Relaxed structures from a DFT study of Al on Ga's site at the threading screw (c-type) dislocation in GaN (P63mc)

They can include metastable forms and reference structures, such as a clean host or a free molecule. Learned potentials proposed many of the starting structures, and made any amorphous part.

Carriers that the clean core traps (336 Ga and 336 N atoms, charge -1), relaxed in r2SCAN:
672
Lattice="17.5781 -19.2567 2.5678 20.6375 19.2567 -2.5087 0 0 10.3674" pbc="T T T"
N 15.38 13.301 -1.391
N 16.966 10.535 -1.338
N 23.313 10.563 -1.303
N 24.895 13.328 -1.292
N 20.139 10.553 -1.242
N 18.546 13.313 -1.189
N 21.721 13.324 -1.161
N 23.291 16.093 -0.991
Ga 13.75 8.699 -0.917
Ga 26.521 8.728 -0.888
N 20.115 16.084 -0.948
Ga 15.346 11.453 -0.799
Ga 15.344 5.95 -0.657
Ga 24.921 5.987 -0.675
Ga 16.941 8.703 -0.682
Ga 23.329 8.727 -0.666
Ga 24.925 11.476 -0.732
Ga 20.135 8.718 -0.597
Ga 18.536 11.46 -0.618
Ga 21.731 11.47 -0.597
Ga 16.933 14.209 -0.573
Ga 18.54 5.964 -0.507
Ga 21.732 5.979 -0.51
Ga 20.126 14.213 -0.46
Ga 23.321 14.222 -0.51
N 4.247 3.241 -0.253
Ga 16.952 3.213 -0.325
Ga 20.142 3.225 -0.274
Ga 23.323 3.244 -0.34
Ga 18.515 16.957 -0.241
Ga 21.703 16.965 -0.225
Ga 12.197 0.462 0.022
Ga 15.384 0.467 -0.006
Ga 18.567 0.471 0.007
Ga 21.737 0.484 0.018
Ga 24.879 0.517 -0.003
N 32.811 3.211 -0.001
N 7.493 3.231 0.055
N 9.262 0.386 0.233
Ga 2.632 2.288 0.23
Ga 23.384 -2.262 0.387
Ga 5.827 2.287 0.351
Ga 34.457 2.259 0.381
N 28.25 -3.17 0.489
Ga 13.825 -2.284 0.482
N 9.051 5.952 0.5
N 31.228 5.963 0.473
Ga 26.564 -2.236 0.622
Ga 31.253 2.24 0.643
N 29.578 3.207 0.643
N 10.62 8.705 0.695
N 29.656 8.729 0.734
Ga 24.981 -5.015 0.787
N 8.947 -3.147 0.775
N 10.737 3.216 0.804
Ga 32.869 5.014 0.847
N 7.429 -5.926 0.918
Ga 12.243 -5.024 0.907
Ga 10.633 -2.244 0.937
Ga 9.05 2.385 0.867
Ga 7.394 5.032 0.87
N 28.064 5.964 0.929
N 12.222 5.946 0.971
N 13.792 8.698 1.039
Ga 10.65 -7.772 1.14
Ga 26.568 -7.781 1.082
N 31.378 -3.166 1.147
Ga 8.985 7.78 1.149
N 26.485 8.731 1.067
Ga 28.151 -4.998 1.19
N 15.391 11.441 1.154
N 24.899 11.496 1.223
N 5.812 -3.165 1.314
N 26.493 3.174 1.343
Ga 29.711 5.017 1.311
N 15.372 5.921 1.299
N 24.902 5.956 1.279
N 16.964 8.688 1.272
N 23.313 8.721 1.288
N 18.553 11.465 1.335
Ga 29.739 -7.789 1.447
Ga 9.063 -4.985 1.362
N 13.801 3.137 1.438
Ga 10.582 5.024 1.389
N 18.551 5.934 1.448
N 21.729 5.948 1.445
N 20.138 8.707 1.357
N 21.725 11.48 1.357
N 16.977 14.225 1.381
N 23.308 14.252 1.445
Ga 7.478 -7.772 1.497
N 34.518 -3.17 1.518
Ga 29.734 -2.203 1.538
Ga 12.163 7.787 1.536
Ga 28.115 7.801 1.544
N 20.138 14.237 1.493
N 16.972 3.166 1.632
N 23.33 3.184 1.617
Ga 13.756 10.536 1.647
Ga 31.327 -5.034 1.684
N 7.162 -0.372 1.663
N 28.245 0.358 1.725
N 20.153 3.18 1.681
Ga 26.523 10.565 1.715
N 18.547 16.994 1.712
N 21.713 17.002 1.729
Ga 5.876 -5.031 1.783
N 4.163 -0.39 1.805
Ga 28.127 2.295 1.844
Ga 26.529 5.055 1.816
Ga 15.346 7.782 1.84
Ga 24.93 7.81 1.848
Ga 15.369 13.256 1.841
Ga 7.396 -2.254 1.888
N 1.022 -0.409 1.853
N 32.875 -0.376 1.866
N 36.066 -0.412 1.92
N 15.414 0.394 1.95
Ga 13.751 5.027 1.868
Ga 16.95 10.527 1.893
Ga 23.334 10.56 1.926
Ga 24.929 13.318 1.936
N 12.251 0.287 1.978
N 18.588 0.418 1.963
N 21.774 0.425 1.975
N 24.976 0.414 1.961
Ga 18.544 7.791 1.998
Ga 21.738 7.805 2.002
Ga 20.14 10.547 1.988
Ga 18.542 13.287 2.04
N 29.534 -0.284 2.053
Ga 12.23 2.218 2.054
Ga 16.949 5.042 2.098
Ga 23.337 5.06 2.086
Ga 21.733 13.302 2.068
N 18.61 -16.023 2.249
Ga 4.248 -2.28 2.187
Ga 32.901 -2.293 2.151
N 2.619 2.352 2.186
Ga 20.145 5.051 2.164
Ga 23.321 16.057 2.236
N 15.397 -16.031 2.303
N 17.017 -2.337 2.28
N 20.209 -2.326 2.264
N 23.413 -2.322 2.346
Ga 8.805 0.344 2.308
Ga 15.38 2.288 2.318
Ga 24.939 2.315 2.286
N 34.445 2.341 2.341
N 5.803 2.38 2.3
Ga 20.127 16.042 2.28
N 13.838 -2.363 2.434
Ga 18.563 2.3 2.399
Ga 21.751 2.31 2.399
N 17.001 -13.29 2.501
N 20.212 -13.284 2.509
N 18.614 -5.071 2.486
N 21.813 -5.062 2.536
N 18.608 -10.549 2.605
N 17.011 -7.814 2.63
N 20.213 -7.807 2.617
N 15.419 -5.082 2.584
N 26.647 -2.339 2.601
Ga 2.6 0.462 2.588
Ga 5.717 0.474 2.583
N 31.233 2.421 2.632
N 13.789 -13.293 2.651
N 23.425 -13.288 2.689
N 15.402 -10.554 2.683
N 21.815 -10.545 2.683
N 25.011 -5.049 2.743
Ga 17.005 -0.453 2.702
Ga 20.183 -0.445 2.705
Ga 23.372 -0.431 2.735
Ga 34.479 0.441 2.686
Ga 31.362 0.542 2.685
Ga 37.653 0.452 2.665
Ga 17.014 -16.975 2.8
N 13.812 -7.817 2.794
N 23.414 -7.799 2.756
Ga 13.845 -0.461 2.754
Ga 26.579 -0.425 2.758
N 8.961 2.27 2.823
N 7.422 5.061 2.824
N 32.848 5.077 2.803
N 12.199 -10.54 2.908
N 25.016 -10.549 2.916
N 12.232 -5.092 2.859
N 10.679 -2.423 2.897
N 26.603 -7.797 3.038
Ga 18.616 -3.201 2.98
Ga 21.804 -3.189 3.017
Ga 4.201 3.213 2.974
Ga 15.416 -14.23 3.123
Ga 18.606 -14.222 3.058
Ga 21.793 -14.22 3.145
N 10.609 -7.773 3.097
N 28.202 -5.062 3.148
Ga 15.444 -3.211 3.067
Ga 10.717 -0.535 3.107
N 9.031 7.769 3.107
Ga 17.015 -11.473 3.235
Ga 20.202 -11.466 3.239
Ga 17.028 -5.962 3.204
Ga 20.209 -5.951 3.183
Ga 25.003 -3.165 3.193
Ga 32.873 3.196 3.221
Ga 15.43 -8.722 3.341
Ga 18.614 -8.713 3.256
Ga 21.798 -8.706 3.323
Ga 23.392 -5.941 3.313
N 9.01 -4.993 3.322
Ga 7.377 3.18 3.268
N 29.631 5.034 3.272
Ga 13.826 -11.474 3.385
Ga 23.385 -11.467 3.401
N 29.786 -7.798 3.404
Ga 13.853 -5.976 3.383
Ga 12.302 -3.241 3.364
N 10.627 4.974 3.35
Ga 24.975 -8.71 3.539
N 7.433 -7.756 3.454
N 29.931 -2.484 3.481
N 12.205 7.754 3.494
N 28.067 7.796 3.501
Ga 12.238 -8.707 3.569
Ga 26.558 -5.95 3.609
N 31.417 -5.088 3.633
N 13.791 10.53 3.603
Ga 10.65 -11.471 3.679
Ga 10.655 -5.935 3.725
N 5.844 -4.981 3.742
Ga 28.193 -3.233 3.713
Ga 8.979 5.926 3.725
Ga 31.289 5.943 3.698
N 26.487 10.564 3.671
N 7.428 -2.173 3.847
N 27.953 2.251 3.799
N 13.796 4.987 3.826
N 26.461 5.042 3.771
N 15.377 7.765 3.795
N 24.895 7.803 3.802
N 16.966 10.535 3.846
N 15.38 13.301 3.793
Ga 9.063 -8.697 3.9
Ga 28.15 -8.713 3.87
Ga 29.627 3.211 3.88
Ga 10.573 8.7 3.923
N 20.139 10.553 3.941
N 23.313 10.563 3.88
N 24.895 13.328 3.892
Ga 29.749 -5.968 4.035
Ga 9.079 -3.166 3.979
N 12.243 2.177 3.999
Ga 10.567 3.139 3.998
N 23.304 5.04 4.039
N 18.553 7.78 3.951
N 21.725 7.796 3.955
Ga 29.702 8.718 3.961
N 18.546 13.313 3.995
N 21.721 13.324 4.023
Ga 7.478 -5.931 4.145
N 32.987 -2.269 4.099
N 4.254 -2.233 4.142
Ga 29.727 -0.703 4.126
N 16.967 5.013 4.053
N 20.139 5.028 4.117
N 24.87 2.283 4.237
Ga 12.154 5.932 4.198
Ga 28.106 5.972 4.158
N 20.115 16.084 4.236
N 23.291 16.093 4.192
N 15.384 2.247 4.272
Ga 13.75 8.699 4.267
Ga 26.521 8.728 4.296
Ga 31.391 -3.305 4.398
N 18.559 2.265 4.353
N 21.726 2.276 4.352
Ga 15.346 11.453 4.384
Ga 5.895 -3.176 4.539
N 2.643 0.501 4.541
N 5.848 0.535 4.516
Ga 15.344 5.95 4.526
Ga 24.921 5.987 4.508
Ga 16.941 8.703 4.501
Ga 23.329 8.728 4.517
Ga 24.925 11.476 4.451
N 31.307 0.405 4.638
N 34.493 0.481 4.64
N 37.671 0.491 4.62
Ga 26.504 3.254 4.57
Ga 20.135 8.718 4.587
Ga 18.536 11.46 4.566
Ga 21.731 11.47 4.587
Ga 16.933 14.209 4.611
Ga 34.522 -3.23 4.744
N 13.777 -0.51 4.71
N 16.978 -0.491 4.656
N 20.159 -0.482 4.659
N 23.314 -0.478 4.687
N 26.399 -0.479 4.718
Ga 13.743 3.199 4.661
Ga 18.54 5.964 4.677
Ga 21.732 5.979 4.674
Ga 20.126 14.213 4.724
Ga 23.321 14.222 4.674
N 17.006 -16.917 4.757
Ga 23.323 3.244 4.844
N 18.602 -3.227 4.935
Ga 7.505 -0.405 4.901
Ga 28.008 0.51 4.928
N 4.247 3.241 4.931
Ga 16.952 3.213 4.859
Ga 20.142 3.225 4.909
Ga 18.515 16.957 4.943
N 18.604 -14.175 5.012
N 15.395 -3.233 5.024
N 21.807 -3.222 4.974
Ga 4.257 -0.449 5.038
Ga 21.703 16.965 4.958
N 15.405 -14.182 5.078
N 21.801 -14.166 5.099
N 20.214 -5.963 5.138
Ga 1.055 -0.461 5.081
Ga 32.891 -0.506 5.079
Ga 36.084 -0.475 5.146
N 10.464 -0.407 5.088
N 17.007 -11.443 5.189
N 20.209 -11.437 5.192
N 18.611 -8.704 5.209
N 17.007 -5.968 5.158
N 25.019 -3.216 5.154
Ga 12.197 0.462 5.206
Ga 15.384 0.467 5.178
Ga 18.567 0.471 5.191
Ga 21.737 0.484 5.202
Ga 24.879 0.517 5.181
N 7.493 3.231 5.239
N 32.811 3.21 5.183
N 13.805 -11.444 5.34
N 15.406 -8.706 5.295
N 21.817 -8.703 5.277
N 13.797 -5.964 5.339
N 23.422 -5.962 5.27
N 12.168 -3.207 5.327
N 23.412 -11.447 5.356
N 9.262 0.386 5.417
Ga 2.632 2.288 5.414
Ga 15.415 -16.062 5.529
Ga 18.601 -16.051 5.477
N 12.199 -8.703 5.525
N 25.017 -8.715 5.495
Ga 17.008 -2.284 5.509
Ga 20.196 -2.278 5.492
Ga 5.827 2.287 5.535
N 10.607 -11.464 5.636
N 26.622 -5.955 5.568
Ga 23.384 -2.262 5.571
Ga 34.457 2.259 5.564
Ga 17.011 -13.304 5.729
Ga 20.194 -13.296 5.738
N 10.591 -5.936 5.685
Ga 18.612 -5.035 5.716
N 28.25 -3.17 5.673
Ga 13.825 -2.284 5.666
N 9.051 5.952 5.684
N 31.228 5.963 5.657
Ga 18.607 -10.545 5.835
N 28.199 -8.726 5.827
Ga 20.205 -7.787 5.847
Ga 15.427 -5.039 5.814
Ga 21.799 -5.028 5.765
Ga 26.564 -2.236 5.806
Ga 31.253 2.239 5.826
N 29.578 3.207 5.827
Ga 13.831 -13.304 5.878
Ga 23.377 -13.301 5.916
Ga 15.423 -10.549 5.912
Ga 21.794 -10.542 5.912
N 9.02 -8.7 5.856
Ga 17.019 -7.792 5.86
N 10.62 8.706 5.879
N 29.656 8.729 5.918
Ga 13.833 -7.793 6.024
Ga 23.391 -7.784 5.985
N 29.792 -5.953 5.992
Ga 24.981 -5.015 5.971
N 8.947 -3.147 5.959
N 10.737 3.216 5.987
Ga 32.869 5.014 6.031
Ga 24.979 -10.552 6.144
Ga 12.238 -10.547 6.135
N 7.429 -5.926 6.102
Ga 12.243 -5.024 6.091
Ga 10.633 -2.244 6.121
Ga 9.05 2.385 6.051
Ga 7.394 5.032 6.054
N 28.064 5.964 6.113
N 12.222 5.946 6.155
N 13.792 8.698 6.223
Ga 10.65 -7.772 6.324
Ga 26.568 -7.781 6.265
N 31.378 -3.166 6.331
Ga 8.985 7.78 6.333
N 26.485 8.731 6.251
N 15.391 11.441 6.338
Ga 28.151 -4.998 6.373
N 24.899 11.496 6.407
Ga 9.063 -4.985 6.545
N 5.812 -3.165 6.498
N 26.493 3.174 6.526
Ga 29.711 5.017 6.495
N 15.372 5.921 6.483
N 24.902 5.956 6.463
N 16.964 8.688 6.455
N 20.138 8.707 6.541
N 23.313 8.721 6.471
N 18.553 11.465 6.519
N 21.725 11.48 6.54
Ga 29.739 -7.789 6.63
N 13.801 3.137 6.622
Ga 10.582 5.024 6.572
N 18.551 5.934 6.631
N 21.729 5.948 6.628
N 16.977 14.225 6.565
N 23.309 14.252 6.628
Ga 7.478 -7.772 6.681
N 34.518 -3.17 6.701
Ga 29.734 -2.203 6.722
Ga 12.163 7.787 6.72
Ga 28.115 7.801 6.728
N 20.138 14.237 6.677
N 7.162 -0.372 6.846
N 16.972 3.166 6.816
N 23.33 3.184 6.801
Ga 13.756 10.536 6.831
Ga 31.327 -5.034 6.868
N 28.245 0.358 6.908
N 20.153 3.18 6.865
Ga 26.523 10.565 6.899
N 18.547 16.994 6.896
N 21.713 17.002 6.913
Ga 5.876 -5.031 6.967
N 1.022 -0.409 7.036
N 4.163 -0.39 6.988
N 32.875 -0.376 7.05
Ga 28.127 2.296 7.028
Ga 26.529 5.055 7
Ga 15.346 7.782 7.024
Ga 24.93 7.81 7.032
Ga 15.369 13.256 7.024
Ga 7.396 -2.254 7.072
N 36.066 -0.412 7.104
N 15.414 0.394 7.134
N 18.588 0.418 7.147
N 24.976 0.415 7.145
Ga 13.751 5.027 7.052
Ga 16.95 10.527 7.076
Ga 23.334 10.56 7.11
Ga 24.929 13.318 7.119
N 29.534 -0.285 7.236
N 12.251 0.287 7.162
N 21.774 0.425 7.159
Ga 12.23 2.218 7.238
Ga 18.544 7.791 7.182
Ga 21.738 7.805 7.186
Ga 20.14 10.547 7.172
Ga 18.542 13.287 7.224
Ga 32.901 -2.293 7.334
Ga 16.949 5.042 7.282
Ga 20.145 5.051 7.348
Ga 23.337 5.06 7.269
Ga 21.733 13.302 7.252
N 18.61 -16.023 7.432
Ga 4.248 -2.28 7.37
N 20.209 -2.326 7.448
N 2.619 2.352 7.37
Ga 23.321 16.057 7.419
N 15.397 -16.031 7.486
N 17.017 -2.337 7.463
N 23.413 -2.322 7.53
Ga 8.805 0.344 7.492
Ga 15.38 2.288 7.502
Ga 24.939 2.315 7.47
N 34.445 2.341 7.524
N 5.803 2.38 7.484
Ga 20.127 16.042 7.464
N 13.838 -2.363 7.617
Ga 18.563 2.3 7.583
Ga 21.751 2.31 7.583
N 17.001 -13.29 7.684
N 20.212 -13.284 7.692
N 18.614 -5.071 7.67
N 21.813 -5.062 7.72
N 13.789 -13.294 7.835
N 18.608 -10.549 7.789
N 17.011 -7.814 7.813
N 20.213 -7.807 7.801
N 15.419 -5.082 7.768
N 26.647 -2.339 7.785
Ga 2.6 0.462 7.772
Ga 5.717 0.474 7.766
Ga 37.653 0.452 7.849
N 31.233 2.421 7.816
N 23.425 -13.288 7.873
N 15.402 -10.554 7.866
N 21.815 -10.545 7.867
N 23.414 -7.799 7.94
N 25.011 -5.049 7.926
Ga 13.845 -0.461 7.938
Ga 17.005 -0.453 7.885
Ga 20.183 -0.445 7.889
Ga 23.372 -0.431 7.918
Ga 26.579 -0.425 7.942
Ga 34.479 0.441 7.87
Ga 31.362 0.542 7.868
Ga 17.014 -16.975 7.983
N 13.812 -7.817 7.978
N 12.232 -5.092 8.043
N 8.961 2.27 8.006
N 7.422 5.061 8.007
N 32.848 5.077 7.986
N 12.199 -10.54 8.092
N 25.016 -10.549 8.1
N 10.679 -2.423 8.081
Ga 18.606 -14.222 8.241
N 26.603 -7.797 8.222
Ga 18.616 -3.201 8.163
Ga 21.804 -3.189 8.201
Ga 4.201 3.213 8.158
Ga 15.416 -14.23 8.306
Ga 21.793 -14.22 8.329
N 10.609 -7.773 8.281
N 28.202 -5.062 8.332
Ga 15.444 -3.211 8.251
Ga 10.717 -0.535 8.29
N 9.031 7.769 8.291
Ga 17.015 -11.473 8.419
Ga 20.202 -11.466 8.422
Ga 18.614 -8.713 8.44
Ga 17.028 -5.962 8.388
Ga 20.209 -5.951 8.367
Ga 25.003 -3.165 8.377
Ga 32.873 3.196 8.405
Ga 15.43 -8.722 8.524
Ga 21.798 -8.706 8.507
Ga 23.392 -5.941 8.497
N 9.01 -4.993 8.506
Ga 12.302 -3.241 8.548
Ga 7.377 3.18 8.452
N 10.627 4.974 8.534
N 29.631 5.034 8.456
Ga 13.826 -11.474 8.569
Ga 23.385 -11.467 8.585
N 7.433 -7.756 8.638
N 29.786 -7.798 8.587
Ga 13.853 -5.976 8.567
Ga 24.975 -8.71 8.722
N 29.932 -2.484 8.664
N 12.205 7.754 8.678
N 28.067 7.796 8.684
Ga 12.238 -8.707 8.752
Ga 26.558 -5.95 8.792
N 31.417 -5.088 8.817
N 13.791 10.53 8.787
Ga 10.65 -11.471 8.863
Ga 10.655 -5.935 8.909
N 5.844 -4.981 8.925
Ga 28.194 -3.233 8.897
Ga 8.979 5.926 8.908
Ga 31.289 5.943 8.882
N 26.487 10.564 8.854
N 7.428 -2.173 9.03
N 27.953 2.251 8.983
N 13.796 4.987 9.01
N 26.461 5.042 8.955
N 15.377 7.765 8.979
N 24.895 7.803 8.986
Ga 9.063 -8.697 9.084
Ga 28.15 -8.713 9.054
Ga 29.627 3.211 9.064
N 18.553 7.78 9.135
N 21.725 7.796 9.139
Ga 10.573 8.7 9.106
Ga 29.702 8.718 9.145
Ga 29.749 -5.968 9.218
Ga 9.079 -3.166 9.163
N 12.243 2.177 9.183
Ga 10.567 3.139 9.181
N 16.967 5.013 9.236
N 23.304 5.04 9.222
Ga 7.478 -5.931 9.329
N 32.987 -2.269 9.282
N 4.254 -2.233 9.326
Ga 29.727 -0.703 9.31
N 20.139 5.028 9.301
Ga 28.106 5.972 9.342
N 24.871 2.283 9.421
Ga 12.154 5.932 9.382
N 15.384 2.247 9.456
N 18.559 2.265 9.537
N 21.726 2.276 9.536
Ga 31.391 -3.305 9.582
Ga 5.895 -3.176 9.723
N 2.643 0.501 9.724
N 5.848 0.535 9.699
N 16.978 -0.491 9.84
N 20.159 -0.482 9.843
N 31.307 0.405 9.822
N 34.493 0.481 9.824
N 37.671 0.491 9.803
Ga 13.743 3.199 9.845
Ga 26.504 3.254 9.754
N 17.006 -16.917 9.94
Ga 34.522 -3.23 9.928
N 13.777 -0.51 9.894
N 23.314 -0.478 9.871
N 26.399 -0.479 9.901
N 18.602 -3.227 10.118
Ga 7.505 -0.405 10.085
Ga 28.008 0.51 10.112
N 18.604 -14.175 10.196
N 15.395 -3.233 10.207
N 21.807 -3.222 10.158
Ga 4.257 -0.449 10.222
N 15.405 -14.182 10.262
N 21.801 -14.166 10.282
N 17.007 -5.968 10.342
N 20.214 -5.963 10.321
N 25.019 -3.216 10.338
Ga 1.055 -0.461 10.265
Ga 32.891 -0.506 10.262
Ga 36.084 -0.475 10.33
N 10.464 -0.407 10.272
N 17.007 -11.443 10.373
N 20.209 -11.437 10.376
N 18.611 -8.704 10.393
N 13.805 -11.444 10.524
N 23.412 -11.447 10.539
N 15.406 -8.706 10.479
N 21.817 -8.703 10.461
N 13.797 -5.964 10.523
N 23.422 -5.962 10.453
N 12.168 -3.207 10.511
Ga 15.415 -16.062 10.713
Ga 18.601 -16.051 10.66
N 12.199 -8.703 10.709
N 25.017 -8.715 10.679
Ga 17.008 -2.284 10.692
Ga 20.196 -2.278 10.675
N 10.607 -11.464 10.82
N 26.622 -5.955 10.752
Ga 17.011 -13.304 10.913
Ga 20.194 -13.296 10.921
N 10.591 -5.936 10.868
Ga 18.612 -5.035 10.899
Ga 21.799 -5.028 10.949
Ga 18.607 -10.545 11.019
N 9.02 -8.7 11.04
N 28.199 -8.726 11.011
Ga 17.019 -7.792 11.044
Ga 20.205 -7.787 11.031
Ga 15.427 -5.039 10.998
Ga 13.831 -13.304 11.061
Ga 23.377 -13.301 11.099
Ga 15.423 -10.549 11.096
Ga 21.794 -10.542 11.096
Ga 13.833 -7.793 11.208
Ga 23.391 -7.784 11.169
N 29.792 -5.953 11.176
Ga 24.979 -10.552 11.327
Ga 12.238 -10.547 11.319
